Relaxed crystal structures

CuMnS2 (C2/m), relaxed in r2SCAN:
{"group": "C2/m", "cell": {"a": 6.159, "b": 3.525, "c": 6.14, "beta": 110.66}, "sites": [["Cu", "2b", 0, 0.5, 0], ["Mn", "2c", 0, 0, 0.5], ["S", "4i", 0.2388, 0, 0.2479]]}

CuMnS2 (Cm), relaxed in r2SCAN:
{"group": "Cm", "cell": {"a": 6.829, "b": 3.432, "c": 5.967, "beta": 96.71}, "sites": [["Cu", "2a", 0, 0, 0], ["Mn", "2a", 0.2914, 0, 0.4336], ["S", "2a", 0.7107, 0, 0.1481], ["S", "2a", 0.9887, 0, 0.6259]]}
